Relaxed crystal structures

MgCd7O8 (P-6m2), relaxed in HSE06:
{"group": "P-6m2", "cell": {"a": 7.628, "c": 4.709}, "sites": [["Mg", "1a", 0, 0, 0], ["Cd", "1d", "1/3", "2/3", 0.5], ["Cd", "3j", 0.502, 0.498, 0], ["Cd", "3k", 0.8361, 0.1639, 0.5], ["O", "1b", 0, 0, 0.5], ["O", "1c", "1/3", "2/3", 0], ["O", "3j", 0.8452, 0.1548, 0], ["O", "3k", 0.5014, 0.4986, 0.5]]}

MgHg7O8 (P3m1), relaxed in HSE06:
{"group": "P3m1", "cell": {"a": 7.332, "c": 5.758}, "sites": [["Mg", "1a", 0, 0, 0], ["Hg", "1b", "1/3", "2/3", 0.4789], ["Hg", "3d", 0.5039, 0.4961, 0.9805], ["Hg", "3d", 0.838, 0.162, 0.4944], ["O", "1a", 0, 0, 0.3431], ["O", "1b", "1/3", "2/3", 0.8808], ["O", "3d", 0.5025, 0.4975, 0.3831], ["O", "3d", 0.8491, 0.1509, 0.8945]]}

CdZn7O8 (P3m1), relaxed in HSE06:
{"group": "P3m1", "cell": {"a": 6.592, "c": 5.283}, "sites": [["Cd", "1a", 0, 0, 0], ["Zn", "1b", "1/3", "2/3", 0.4966], ["Zn", "3d", 0.4993, 0.5007, 0.9971], ["Zn", "3d", 0.8296, 0.1704, 0.4979], ["O", "1a", 0, 0, 0.4164], ["O", "1b", "1/3", "2/3", 0.8764], ["O", "3d", 0.499, 0.501, 0.3747], ["O", "3d", 0.8216, 0.1784, 0.8708]]}
